Relaxed surfaces of Ga3Ge6Hf6SiTe2 (Imm2)

Miller indices refer to the conventional cell with roughly a = 3.8 Å, b = 3.8 Å, c = 46.9 Å. A slab's termination, or an adsorbate's site, needn't be the most stable one. Unless it was free, the lattice is the bulk crystal's, which may come from another functional.

A (001) slab (3 Ga, 6 Ge, 6 Hf, 1 Si and 2 Te atoms), relaxed in r2SCAN+rVV10 with the first 10 atoms held:
18
Lattice="3.764 0 0 0 3.7652 0 0 0 36.3229" pbc="T T F"
Hf 0 0 12.994
Ge 1.882 1.883 13.587
Ge 1.882 0 15.423
Hf 0 1.883 16.024
Ge 0 0 18.211
Ga 1.882 1.883 18.207
Hf 1.882 0 20.385
Si 0 1.883 20.98
Ge 1.882 1.883 22.704
Hf 0 0 23.327
Te 0 0 7.348
Hf 1.882 1.883 8.629
Ga 1.882 0 10.765
Ge 0 1.883 10.784
Ge 1.882 0 25.533
Ga 0 1.883 25.557
Hf 1.882 1.883 27.691
Te 0 0 28.974

A (116) slab (15 Ga, 30 Ge, 30 Hf, 5 Si and 10 Te atoms), relaxed in r2SCAN+rVV10 with the first 31 atoms held:
90
Lattice="5.324 0 0 -0.0026 24.8864 0 0 0 27.2401" pbc="T T F"
Hf 0.004 8.998 11.628
Hf 1.334 21.397 11.613
Si 3.996 21.961 11.804
Ge 0.004 18.911 12.176
Ga 2.666 18.907 12.175
Ge 3.997 15.844 12.542
Hf 0.005 3.843 12.692
Hf 1.335 16.413 12.735
Hf 2.666 13.116 13.023
Te 2.667 4.93 13.061
Ge 0.004 13.677 13.214
Ge 1.337 1.383 13.264
Ga 3.999 1.392 13.267
Ga 1.336 10.596 13.575
Ge 3.998 10.601 13.577
Ge 2.666 23.167 13.618
Te 0.005 7.059 13.782
Hf 0.004 23.757 13.818
Hf 2.667 8.144 14.15
Hf 3.997 20.543 14.135
Si 1.335 21.107 14.326
Ga 0.004 18.053 14.696
Ge 2.666 18.057 14.698
Ge 1.336 14.989 15.064
Hf 2.668 2.989 15.214
Hf 3.998 15.559 15.256
Hf 0.005 12.262 15.545
Te 0.006 4.076 15.582
Ge 2.667 12.823 15.735
Ga 1.338 0.538 15.789
Ge 4 0.529 15.785
Ge 4.123 17.545 7.332
Te 2.719 6.446 7.497
Hf 1.465 17.942 7.848
Hf 0.055 5.524 7.901
Ge 0.125 15.418 7.888
Ge 1.18 3.071 8.174
Hf 2.809 14.994 8.176
Ga 3.906 2.913 8.301
Ge 2.636 24.737 8.344
Ge 3.927 12.356 8.419
Te 0.074 8.919 8.462
Ga 1.313 12.462 8.473
Hf 5.317 0.503 8.853
Si 1.232 22.849 9.104
Hf 2.73 9.851 9.167
Hf 3.885 22.337 9.262
Ga 0.037 19.833 9.437
Ge 2.713 19.809 9.47
Hf 2.64 4.732 10.092
Ge 1.38 16.669 10.093
Hf 4.067 17.225 10.207
Hf -0.001 14.042 10.508
Te 5.322 5.885 10.595
Ga 1.306 2.259 10.694
Ge 2.67 14.444 10.717
Ge 3.962 2.21 10.782
Ge 1.344 11.459 11.01
Ga 4.01 11.477 11.007
Ge 5.315 23.984 11.132
Te 2.671 7.885 11.186
Hf 2.618 24.6 11.269
Ga 3.979 9.715 16.143
Ge 1.318 9.785 16.057
Ge 5.314 22.355 16.11
Te 2.667 6.095 16.242
Hf 2.636 22.845 16.313
Hf 1.356 19.713 16.664
Hf 5.307 7.254 16.756
Si 3.979 20.31 16.821
Ge 5.295 17.191 17.128
Ga 2.634 17.206 17.186
Hf 0.068 2.145 17.642
Hf 1.327 14.647 17.749
Hf 2.729 11.484 18.002
Ge 3.99 14.1 18.03
Ga 3.96 24.426 18.332
Te 2.739 3.05 18.362
Ge 0.078 12.021 18.45
Ge 1.245 24.521 18.377
Ga 1.3 9.058 18.525
Ge 3.876 8.896 18.679
Hf 0.075 21.861 18.691
Hf 2.74 6.446 18.935
Hf 3.97 18.855 19.039
Ge 2.746 21.482 18.961
Te 0.074 5.49 19.304
Ge 3.002 16.188 19.515
Si 1.31 19.515 19.516
Ga 0.57 16.937 19.666

A (114) slab (12 Ga, 24 Ge, 24 Hf, 4 Si and 8 Te atoms), relaxed in r2SCAN+rVV10 with the first 26 atoms held:
72
Lattice="5.324 0 0 2.6602 24.1641 0 0 0 25.1915" pbc="T T F"
Hf 2.665 16.147 10.86
Ge 5.327 16.726 10.99
Hf 3.995 23.65 11.19
Si 3.997 0.066 11.321
Hf 5.327 6.89 11.498
Ge 3.996 13.704 11.672
Ga 6.658 13.698 11.671
Te 2.666 8.01 11.751
Ge 2.665 21.236 12.009
Ga 5.327 21.232 12.008
Te 5.327 10.202 12.246
Ge 1.335 4.504 12.323
Ga 3.997 4.513 12.325
Hf 2.666 11.32 12.498
Ge 6.658 18.223 12.693
Hf 3.996 18.81 12.826
Ge 2.666 1.455 12.999
Hf 5.328 2.063 13.136
Hf 5.327 15.561 13.456
Ge 2.666 16.139 13.587
Hf 6.658 23.063 13.786
Si 3.996 23.644 13.917
Hf 2.666 6.304 14.094
Te 5.328 7.423 14.347
Ga 3.997 13.112 14.268
Ge 6.659 13.118 14.269
Ge 6.758 19.372 7.321
Ge 2.516 2.445 7.623
Hf 4.105 19.793 7.793
Ge 2.752 17.319 8.133
Hf 5.197 3.055 8.151
Hf 5.442 16.915 8.424
Si 1.187 0.639 8.587
Hf 3.831 0.142 8.762
Te 5.372 8.485 8.771
Ge 6.581 14.295 8.988
Hf 2.707 7.455 9.113
Ga 3.995 14.383 9.063
Ga 2.699 21.835 9.211
Ge 5.384 21.813 9.187
Te 2.723 10.93 9.389
Ge 3.97 5.096 9.559
Ga 1.296 5.057 9.68
Hf 5.381 11.879 9.996
Ge 4.021 18.819 10.182
Hf 6.709 19.354 10.241
Ge 5.289 2.017 10.504
Hf 2.603 2.62 10.547
Ge 5.293 20.616 14.528
Ga 2.621 20.63 14.565
Te 2.679 9.498 14.783
Ga 1.381 3.88 14.873
Ge 4.046 3.938 14.857
Hf 5.327 10.715 15.183
Hf 6.651 18.142 15.407
Hf 2.638 1.341 15.697
Ge 3.995 17.664 15.811
Ge 5.322 0.835 15.939
Hf 2.735 15.045 15.976
Hf 3.93 22.47 16.284
Ge 5.409 15.605 16.371
Hf 5.491 5.669 16.602
Si 6.57 23.071 16.628
Ga 6.633 12.67 16.792
Ge 3.896 12.55 16.859
Ge 2.896 19.9 17
Ga 5.705 20.476 17.089
Te 2.803 6.743 17.209
Ga 4.278 3.006 17.265
Ge 1.548 3.383 17.361
Hf 2.76 10.127 17.425
Te 5.422 9.283 17.942

A (112) slab (12 Ga, 24 Ge, 24 Hf, 4 Si and 8 Te atoms), relaxed in r2SCAN+rVV10 with the first 30 atoms held:
72
Lattice="5.324 0 0 -0.0009 23.7201 0 0 0 25.0916" pbc="T T F"
Hf 0.002 8.812 10.718
Ge 1.332 20.208 10.666
Hf 3.994 20.805 10.733
Te 2.664 9.952 10.847
Te 0.002 12.185 11.099
Hf 1.333 1.418 11.223
Hf 2.664 13.324 11.228
Si 3.995 2.009 11.289
Hf 0.002 17.644 11.716
Ge 1.333 6.53 11.8
Ga 3.995 6.539 11.801
Ge 2.664 18.234 11.782
Ge 0.002 22.829 12.301
Ga 2.664 22.824 12.301
Ge 2.665 3.573 12.805
Ge 1.333 15.305 12.791
Ga 3.995 15.299 12.79
Hf 0.003 4.193 12.875
Ge 3.995 19.909 13.311
Hf 2.665 8.513 13.363
Hf 1.333 20.506 13.378
Te 0.003 9.653 13.492
Te 2.665 11.887 13.744
Hf 3.996 1.119 13.868
Si 1.334 1.711 13.935
Hf 0.003 13.026 13.873
Ga 1.334 6.241 14.446
Ge 3.996 6.231 14.445
Hf 2.665 17.346 14.361
Ge 0.003 17.935 14.427
Ge 2.502 3.967 7.352
Ge 1.432 15.984 7.706
Ga 4.084 16.042 7.663
Hf 5.185 4.631 7.808
Te 0.055 10.036 7.801
Ge 4.002 20.489 7.843
Te 2.753 12.599 8.195
Hf 1.352 20.938 8.211
Hf 2.713 9.097 8.288
Si 1.164 2.274 8.502
Hf 3.808 1.81 8.736
Hf 0.109 13.688 8.662
Ge 0.003 18.422 8.663
Ge 3.959 6.805 9.008
Ga 1.29 6.784 9.127
Hf 2.664 18.065 9.109
Ge 2.685 23.083 9.434
Ga 0.009 23.159 9.416
Hf 2.595 4.459 10.242
Ga 1.367 15.627 10.211
Ge 4.028 15.614 10.213
Ge 5.282 3.853 10.261
Ge 2.628 22.5 14.87
Ga 5.288 22.519 14.908
Hf 2.62 3.783 15.5
Ga 1.333 15.014 15.476
Ge 4.009 15.017 15.62
Ge 5.309 3.327 15.817
Hf 0.133 8.21 15.954
Hf 3.956 20.15 16.006
Hf 2.745 12.694 16.318
Hf 1.25 0.821 16.412
Te 2.775 9.319 16.409
Ge 1.301 19.691 16.384
Si 3.891 1.49 16.684
Te 0.084 11.735 16.784
Ga 4.232 5.612 16.944
Hf 5.304 17.187 16.86
Ge 1.51 5.999 16.97
Ge 2.649 17.733 17.251
Ge 0.243 22.035 17.409
Ga 3.103 22.726 17.428

A (118) slab (15 Ga, 30 Ge, 30 Hf, 5 Si and 10 Te atoms), relaxed in r2SCAN+rVV10 with the first 32 atoms held:
90
Lattice="5.324 0 0 2.6585 25.8638 0 0 0 26.5732" pbc="T T F"
Hf 5.324 16.73 11.159
Hf 3.993 20.039 11.194
Te 2.663 10.627 11.324
Ge 2.662 17.27 11.403
Ga 3.993 14.168 11.462
Ge 6.655 14.173 11.465
Hf 5.325 11.672 11.795
Hf 5.326 6.438 12.352
Ge 2.665 0.811 12.731
Ge 1.333 3.934 12.681
Ga 3.995 3.943 12.685
Te 2.664 7.483 12.824
Hf 5.327 1.379 12.988
Hf 6.655 24.014 12.989
Si 3.993 24.556 13.234
Ga 2.662 21.481 13.306
Ge 5.324 21.485 13.307
Ge 3.993 18.396 13.372
Hf 2.663 15.634 13.585
Hf 6.655 18.943 13.62
Te 5.326 9.532 13.75
Ge 5.325 16.174 13.829
Ge 3.994 13.077 13.891
Ga 6.656 13.072 13.888
Hf 2.664 10.576 14.221
Hf 2.665 5.342 14.778
Ga 1.334 2.847 15.111
Ge 3.996 2.838 15.107
Ge 2.662 25.579 15.157
Te 5.327 6.388 15.25
Hf 2.666 0.283 15.414
Hf 3.993 22.918 15.415
Te 2.714 9.575 7.492
Ge 2.652 2.926 7.648
Ge 1.181 6.117 7.784
Hf 5.377 8.576 7.754
Ga 3.906 5.948 7.888
Hf 5.323 3.504 8.224
Hf 3.916 0.434 8.334
Si 1.247 0.992 8.253
Ge 3.977 20.568 8.31
Ga 2.856 23.461 8.412
Ge 5.526 23.711 8.375
Te 5.39 11.933 8.66
Ge 5.401 18.446 8.693
Hf 6.656 21.073 8.84
Hf 2.746 17.995 8.916
Ge 3.896 15.318 8.957
Ga 6.644 15.387 9.019
Hf 2.718 12.747 9.459
Hf 2.639 7.576 9.859
Ga 1.308 5.061 10.216
Ge 3.961 5.01 10.294
Ge 5.295 1.877 10.358
Hf 2.615 2.472 10.543
Te 5.322 8.681 10.466
Hf 3.963 25.134 10.537
Ga 5.329 22.601 10.808
Si 6.627 25.57 10.821
Ge 2.678 22.563 10.889
Ge 6.619 19.458 10.966
Ge 2.672 20.388 15.682
Si 6.615 23.528 15.654
Ge 6.633 17.392 15.834
Ga 5.352 20.353 15.777
Te 2.659 8.32 16.089
Hf 5.267 14.544 16.051
Hf 3.972 17.81 16.077
Ge 2.63 15.094 16.216
Ge 1.296 11.989 16.282
Ga 3.967 11.931 16.366
Hf 5.299 9.411 16.71
Hf 5.38 4.288 17.121
Ge 1.254 1.718 17.608
Ga 3.984 1.665 17.552
Hf 6.681 21.876 17.734
Hf 2.74 24.923 17.668
Te 2.724 5.113 17.92
Ge 5.424 24.511 17.895
Ga 3.454 20.007 18.216
Si 3.977 22.553 18.245
Hf 6.532 16.495 18.294
Ge 5.829 19.179 18.291
Hf 2.648 13.462 18.364
Ge 3.873 16.073 18.445
Ga 1.226 11.033 18.688
Hf 2.703 8.375 18.801
Ge 3.825 10.837 18.786
Ge 5.296 13.972 18.932
Te 5.367 7.37 19.054

A (116) slab (15 Ga, 30 Ge, 30 Hf, 5 Si and 10 Te atoms), relaxed in r2SCAN+rVV10 with the first 33 atoms held:
90
Lattice="5.324 0 0 -0.0026 24.8864 0 0 0 28.1274" pbc="T T F"
Ge 0 22.328 12.027
Ga 2.662 22.324 12.025
Ge 3.993 19.261 12.392
Hf 0.002 7.26 12.542
Hf 1.331 19.83 12.585
Te 2.664 8.347 12.911
Hf 2.663 16.533 12.873
Ge 1.333 4.8 13.114
Ga 3.995 4.809 13.117
Ge 0.001 17.094 13.064
Ga 1.332 14.012 13.425
Ge 3.994 14.018 13.427
Ge 2.665 1.697 13.468
Te 0.002 10.475 13.632
Hf 0.003 2.288 13.668
Hf 2.664 11.561 14
Hf 3.993 23.96 13.985
Si 1.331 24.524 14.176
Ga 0.001 21.47 14.546
Ge 2.663 21.474 14.548
Ge 1.332 18.406 14.914
Hf 2.665 6.406 15.064
Hf 3.994 18.976 15.107
Te 0.003 7.493 15.432
Hf 0.002 15.678 15.395
Ge 3.996 3.946 15.635
Ga 1.334 3.955 15.639
Ge 2.664 16.24 15.585
Ge 1.333 13.164 15.948
Ga 3.995 13.158 15.946
Ge 0.004 0.843 15.989
Hf 2.666 1.434 16.19
Te 2.665 9.621 16.153
Te 2.739 9.727 7.285
Hf 0.075 8.849 7.716
Ge 1.186 6.422 8.027
Ga 3.897 6.271 8.139
Ge 2.655 3.277 8.202
Te 0.124 12.445 8.29
Ge 4.116 15.791 8.564
Ga 1.501 15.989 8.636
Hf 5.322 3.897 8.723
Si 1.249 1.409 8.985
Hf 2.801 13.394 9.022
Hf 3.91 0.871 9.141
Ga 0.078 23.069 9.479
Ge 2.784 23.191 9.464
Ge 1.245 20.163 9.717
Hf 2.651 8.116 9.93
Ge 2.661 18.036 10.111
Hf 3.934 20.647 10.138
Te 0.01 9.284 10.402
Hf 5.309 17.534 10.409
Ge 3.963 5.622 10.639
Ga 1.306 5.662 10.557
Ge 5.301 2.505 11.003
Te 2.682 11.313 10.986
Ge 1.392 14.87 10.976
Ga 4.05 14.917 10.958
Hf 2.617 3.124 11.131
Hf 0.018 12.427 11.39
Hf 1.312 24.827 11.44
Si 3.973 0.41 11.686
Hf 1.376 23.127 16.533
Hf 5.321 10.69 16.568
Si 3.984 23.743 16.684
Ge 0.028 20.635 17.025
Ga 2.708 20.608 17.122
Hf 0.052 5.59 17.5
Ge 3.981 17.703 17.461
Hf 1.328 18.114 17.663
Hf 2.579 14.889 17.928
Ge 5.264 15.473 18.02
Ga 3.974 3.032 18.189
Ge 1.246 3.078 18.235
Te 2.72 6.476 18.202
Ga 1.293 12.326 18.538
Hf 0.091 0.448 18.558
Ge 3.968 12.276 18.623
Ge 2.773 0.072 18.824
Hf 2.701 9.887 18.838
Hf 4.026 22.326 18.919
Te 0.043 8.836 19.091
Si 1.331 23.042 19.385
Ga 0.756 20.501 19.6
Ge 3.135 19.713 19.733
Hf 3.836 17.069 19.996
Hf 5.176 14.14 20.23
Ge 1.174 16.677 20.213
Ge 2.506 14.626 20.816

A (118) slab (15 Ga, 30 Ge, 30 Hf, 5 Si and 10 Te atoms), relaxed in r2SCAN+rVV10 with the first 36 atoms held:
90
Lattice="5.324 0 0 2.6585 25.8638 0 0 0 27.0584" pbc="T T F"
Hf 5.327 4.246 11.398
Ge 1.335 1.742 11.727
Ga 3.997 1.751 11.732
Ge 5.325 24.483 11.777
Te 2.666 5.292 11.871
Hf 6.656 21.822 12.036
Hf 2.663 25.051 12.034
Si 3.994 22.364 12.281
Ge 3.995 16.204 12.419
Ga 2.664 19.289 12.352
Ge 5.326 19.293 12.354
Hf 2.665 13.442 12.632
Hf 6.657 16.752 12.666
Te 5.327 7.34 12.796
Ga 1.334 10.88 12.935
Ge 3.996 10.886 12.937
Ge 5.327 13.983 12.876
Hf 2.666 8.384 13.268
Hf 2.666 3.15 13.824
Ge 3.998 0.646 14.153
Ga 1.336 0.655 14.157
Ge 2.664 23.387 14.203
Te 5.328 4.196 14.297
Hf 3.995 20.726 14.462
Hf 5.326 23.955 14.46
Si 6.657 21.268 14.707
Ge 6.658 15.108 14.845
Ge 2.665 18.197 14.78
Ga 5.327 18.193 14.778
Hf 5.327 12.346 15.058
Hf 3.996 15.656 15.092
Te 2.666 6.244 15.222
Ge 2.666 12.887 15.302
Ge 1.335 9.79 15.363
Ga 3.997 9.784 15.361
Hf 5.328 7.288 15.694
Ge 3.984 18.391 7.296
Ga 3.145 21.027 7.517
Te 5.438 9.972 7.735
Ge 5.423 16.269 7.732
Ge 5.654 21.682 7.8
Hf 6.627 18.96 7.908
Ge 3.888 13.261 7.988
Hf 2.758 15.898 7.954
Ga 6.601 13.296 8.053
Hf 2.743 10.714 8.535
Te 5.39 6.101 8.855
Ge 2.68 25.492 9.14
Hf 2.731 5.192 9.162
Ga 1.26 2.644 9.324
Ge 3.885 2.752 9.276
Si 6.609 23.504 9.539
Hf 2.69 0.185 9.663
Hf 3.954 22.951 9.677
Ge 6.648 17.284 10.008
Ge 2.634 20.388 10.002
Ga 5.284 20.361 9.961
Te 2.707 8.398 10.209
Hf 5.317 14.645 10.243
Hf 4.013 17.837 10.206
Ge 2.665 15.032 10.443
Ge 1.363 12.048 10.525
Ga 4.039 12.071 10.507
Hf 5.35 9.549 10.764
Hf 5.35 1.998 16.327
Ge 5.323 22.343 16.6
Ga 6.693 25.344 16.579
Ge 4.023 25.368 16.569
Te 2.705 3.153 16.87
Hf 6.731 19.666 16.861
Hf 2.655 22.779 16.876
Si 4.04 20.182 17.051
Hf 6.573 14.435 17.35
Hf 2.684 11.329 17.44
Ga 2.695 17.001 17.389
Ge 5.38 16.995 17.367
Ge 3.923 13.95 17.54
Ge 3.866 8.769 17.829
Ga 1.243 8.89 17.768
Hf 2.719 6.336 17.93
Ge 5.354 11.863 17.959
Te 5.378 5.411 18.216
Hf 2.754 0.857 18.548
Ga 3.961 24.143 19.029
Hf 4.134 18.687 19.137
Hf 5.449 21.578 19.098
Ge 6.572 24.198 19.091
Ge 2.776 21.148 19.314
Te 5.449 1.593 19.351
Si 6.794 19.061 19.61

A (114) slab (12 Ga, 24 Ge, 24 Hf, 4 Si and 8 Te atoms), relaxed in r2SCAN+rVV10 with the first 26 atoms held:
72
Lattice="5.324 0 0 2.6602 24.1641 0 0 0 25.2094" pbc="T T F"
Te 2.663 11.962 10.845
Ga 1.332 6.273 10.924
Ge 3.994 6.263 10.922
Hf 5.325 13.08 11.097
Ge 3.993 19.983 11.292
Hf 6.655 20.569 11.424
Ge 5.326 3.214 11.598
Hf 2.664 3.822 11.735
Hf 2.663 17.32 12.055
Ge 5.325 17.899 12.186
Hf 1.333 0.659 12.385
Si 3.995 1.239 12.516
Hf 5.326 8.063 12.693
Te 2.664 9.183 12.946
Ge 3.994 14.877 12.868
Ga 6.656 14.871 12.866
Ge 2.663 22.409 13.204
Ga 5.325 22.405 13.204
Te 5.326 11.375 13.441
Ge 1.333 5.677 13.519
Ga 3.995 5.686 13.521
Hf 2.664 12.493 13.694
Ge 6.656 19.396 13.888
Hf 3.994 19.983 14.021
Ge 2.665 2.628 14.194
Hf 5.327 3.236 14.332
Te 2.754 10.108 7.251
Hf 5.414 9.263 7.77
Ge 4.205 16.015 7.836
Ga 6.935 16.385 7.92
Te 5.466 12.646 7.983
Ga 5.634 23.252 8.117
Ge 1.22 6.838 8.336
Ge 2.893 23.808 8.261
Ga 3.95 6.721 8.397
Ge 6.57 20.564 8.476
Hf 2.83 13.717 8.59
Ge 2.676 3.713 8.825
Hf 3.912 21.169 8.893
Hf 5.348 4.349 9.219
Ge 2.662 18.558 9.249
Si 1.279 1.792 9.53
Hf 5.298 18.048 9.496
Hf 3.942 1.307 9.846
Hf 2.66 8.674 10.012
Ge 6.709 15.45 10.33
Ga 4.047 15.505 10.318
Te 5.337 9.89 10.412
Ga 2.606 22.981 10.654
Ge 5.286 23.009 10.672
Hf 5.275 16.776 14.645
Ge 2.645 17.364 14.695
Hf 4.06 0.11 14.942
Si 1.367 0.66 15.026
Hf 2.722 7.509 15.194
Ga 3.971 14.327 15.51
Ge 6.647 14.287 15.63
Te 5.389 8.455 15.802
Ga 2.691 21.802 15.98
Ge 5.375 21.784 15.998
Ga 1.326 5.012 16.129
Hf 5.378 11.934 16.08
Ge 3.921 5.098 16.202
Te 2.717 10.9 16.418
Hf 6.51 19.281 16.472
Hf 2.78 2.486 16.764
Ge 3.873 18.84 16.759
Ge 5.421 2.076 17.03
Hf 2.545 16.32 17.048
Hf 4.122 23.811 17.38
Ge 5.213 16.838 17.555
Si 4.116 0.105 17.775

A (112) slab (12 Ga, 24 Ge, 24 Hf, 4 Si and 8 Te atoms), relaxed in r2SCAN+rVV10 with the first 30 atoms held:
72
Lattice="5.324 0 0 -0.0009 23.7201 0 0 0 25.0809" pbc="T T F"
Ge 0.002 3.872 10.65
Ga 1.332 15.598 10.635
Ge 3.994 15.604 10.635
Hf 2.664 4.491 10.72
Hf 0.002 8.812 11.208
Ge 1.332 20.208 11.155
Hf 3.994 20.805 11.223
Te 2.664 9.952 11.337
Te 0.002 12.185 11.589
Hf 1.333 1.418 11.712
Hf 2.664 13.324 11.717
Si 3.995 2.009 11.779
Hf 0.002 17.644 12.205
Ge 1.333 6.53 12.289
Ga 3.995 6.539 12.291
Ge 2.664 18.234 12.272
Ge 0.002 22.829 12.791
Ga 2.664 22.824 12.79
Ge 2.665 3.573 13.295
Ge 1.333 15.305 13.281
Ga 3.995 15.299 13.28
Hf 0.003 4.193 13.365
Ge 3.995 19.909 13.801
Hf 2.665 8.513 13.853
Hf 1.333 20.506 13.868
Te 0.003 9.653 13.982
Te 2.665 11.887 14.234
Hf 3.996 1.119 14.357
Si 1.334 1.711 14.424
Hf 0.003 13.026 14.363
Ga 3.117 22.938 7.651
Ge 0.288 23.672 7.714
Ge 2.581 4.014 7.836
Ge 1.464 15.915 8.117
Ga 4.12 16.077 8.103
Hf 5.251 4.642 8.227
Te 0.068 10.101 8.297
Ge 3.917 20.376 8.338
Te 2.746 12.526 8.67
Hf 1.248 21.081 8.653
Si 1.244 2.213 8.811
Hf 2.727 9.141 8.766
Hf 3.91 1.749 9.124
Hf 0.1 13.636 9.122
Ge 0.023 18.394 9.15
Ge 3.993 6.819 9.468
Ga 1.319 6.817 9.602
Hf 2.658 18.07 9.586
Ge 2.631 23.129 10.211
Ga 5.29 23.101 10.188
Hf 2.608 17.386 14.837
Ge 5.302 17.974 14.827
Ga 1.362 6.208 14.875
Ge 4.025 6.24 14.871
Ge 2.668 22.513 15.642
Ga 5.312 22.485 15.658
Hf 2.643 3.787 15.969
Ga 1.308 15.045 15.954
Ge 3.981 15.022 16.076
Ge 5.309 3.332 16.315
Hf 0.146 8.169 16.419
Hf 3.826 20.065 16.383
Ge 1.191 19.663 16.717
Hf 2.734 12.73 16.798
Hf 1.375 0.927 16.851
Te 2.785 9.269 16.885
Si 4.019 1.373 17.152
Te 0.075 11.787 17.279
Hf 5.2 17.19 17.281
Ga 4.213 5.653 17.389
Ge 1.506 5.944 17.389
Ge 2.543 17.761 17.726

A (110) slab (12 Ga, 24 Ge, 24 Hf, 4 Si and 8 Te atoms), relaxed in r2SCAN+rVV10 with the first 36 atoms held:
72
Lattice="5.324 0 0 -2.662 23.5703 0 0 0 24.3169" pbc="T T F"
Ge 0.001 0.005 10.162
Ga 2.663 0.001 10.162
Ge 2.663 4.498 10.162
Hf 0.001 5.121 10.162
Hf 2.663 9.469 10.162
Te 0.001 10.617 10.162
Te 2.663 12.864 10.162
Hf 0.001 14.01 10.162
Hf 2.663 18.358 10.162
Ge 0.001 18.951 10.162
Hf 3.994 2.179 11.493
Si 1.332 2.774 11.493
Ga 1.332 7.333 11.493
Ge 3.994 7.323 11.493
Ga 1.332 16.148 11.493
Ge -1.33 16.154 11.493
Ge 1.332 20.787 11.493
Hf -1.33 21.388 11.493
Ga 0.002 0.001 12.824
Ge 2.664 0.005 12.824
Ge 0.002 4.498 12.824
Hf 2.664 5.121 12.824
Hf 0.002 9.469 12.824
Te 2.664 10.617 12.824
Te 0.002 12.864 12.824
Hf 2.664 14.01 12.824
Hf 0.002 18.358 12.824
Ge 2.664 18.951 12.824
Hf 1.333 2.179 14.155
Si 3.995 2.774 14.155
Ge 1.333 7.323 14.155
Ga 3.995 7.333 14.155
Ga -1.329 16.148 14.155
Ge 1.333 16.154 14.155
Ge -1.329 20.787 14.155
Hf 1.333 21.388 14.155
Te 2.68 10.437 7.149
Te -0.021 13.04 7.148
Ge 2.676 19.061 7.348
Ge -0.06 4.359 7.352
Ge 2.765 0.126 7.628
Ga -2.562 23.491 7.6
Hf 2.606 5.003 7.671
Hf 0.029 9.494 7.71
Hf 2.63 13.984 7.707
Hf 0.032 18.473 7.666
Ge -1.312 20.935 8.441
Si 3.95 2.645 8.535
Ge 1.324 7.294 8.66
Ge 1.329 16.18 8.654
Ga 3.971 7.302 8.793
Ga -1.314 16.17 8.799
Hf 1.351 21.344 8.827
Hf 1.288 2.219 8.858
Hf 2.761 9.46 15.419
Hf -0.045 14.029 15.427
Hf -0.031 5.031 15.464
Hf 2.671 18.47 15.468
Ga -0.004 23.56 15.642
Ge 2.654 23.535 15.7
Ge 2.639 4.545 15.819
Te 0.071 10.577 15.764
Te 2.642 12.925 15.778
Ge 0.005 18.799 15.938
Hf 4.045 2.238 16.646
Ga 1.592 6.95 16.709
Ge 4.155 7.366 16.672
Ge -1.412 16.216 16.672
Ga 1.236 16.337 16.721
Hf -1.348 21.26 16.668
Si 1.36 2.713 16.9
Ge 1.324 20.754 16.985

A (110) slab (12 Ga, 24 Ge, 24 Hf, 4 Si and 8 Te atoms), relaxed in r2SCAN+rVV10 with the first 36 atoms held:
72
Lattice="5.324 0 0 -2.662 23.5703 0 0 0 26.9789" pbc="T T F"
Hf 3.994 2.179 11.493
Si 1.332 2.774 11.493
Ga 1.332 7.333 11.493
Ge 3.994 7.323 11.493
Ga 1.332 16.148 11.493
Ge -1.33 16.154 11.493
Ge 1.332 20.787 11.493
Hf -1.33 21.388 11.493
Ga 0.002 0.001 12.824
Ge 2.664 0.005 12.824
Ge 0.002 4.498 12.824
Hf 2.664 5.121 12.824
Hf 0.002 9.469 12.824
Te 2.664 10.617 12.824
Te 0.002 12.864 12.824
Hf 2.664 14.01 12.824
Hf 0.002 18.358 12.824
Ge 2.664 18.951 12.824
Hf 1.333 2.179 14.155
Si 3.995 2.774 14.155
Ge 1.333 7.323 14.155
Ga 3.995 7.333 14.155
Ga -1.329 16.148 14.155
Ge 1.333 16.154 14.155
Ge -1.329 20.787 14.155
Hf 1.333 21.388 14.155
Ge 0.003 0.005 15.486
Ga 2.665 0.001 15.486
Ge 2.665 4.498 15.486
Hf 0.003 5.121 15.486
Hf 2.665 9.469 15.486
Te 0.003 10.617 15.486
Te 2.665 12.864 15.486
Hf 0.003 14.01 15.486
Hf 2.665 18.358 15.486
Ge 0.003 18.951 15.486
Ge 2.962 0.318 7.706
Ga -2.146 23.042 7.709
Ge -1.368 20.555 8.621
Si 4.024 2.824 8.766
Hf 1.284 21.411 8.897
Hf 1.324 2.163 8.965
Ge 2.624 4.553 9.81
Te 0.027 10.391 9.802
Te 2.639 13.09 9.801
Ge 0.104 18.879 9.931
Ge 5.292 0.022 10.209
Ga -0.046 23.541 10.198
Hf -0.053 5.007 10.273
Hf 2.766 18.519 10.266
Hf 2.701 9.481 10.377
Hf -0.035 14 10.376
Hf 4.056 2.276 16.683
Hf -1.394 21.264 16.713
Ga 1.321 7.32 16.771
Ge 3.987 7.349 16.757
Ge -1.32 16.133 16.754
Ga 1.347 16.157 16.771
Si 1.405 2.756 16.922
Ge 1.256 20.884 17
Hf 2.53 5.121 18.078
Hf 0.075 9.479 18.07
Hf 2.588 14.001 18.075
Hf 0.152 18.365 18.081
Ge -0.087 4.101 18.365
Te 2.718 10.61 18.43
Te -0.055 12.861 18.42
Ge 2.794 19.347 18.351
Ga -0.737 6.549 19.205
Ga 3.412 16.921 19.201
Ge 1.558 7.48 19.291
Ge 1.111 16.004 19.294
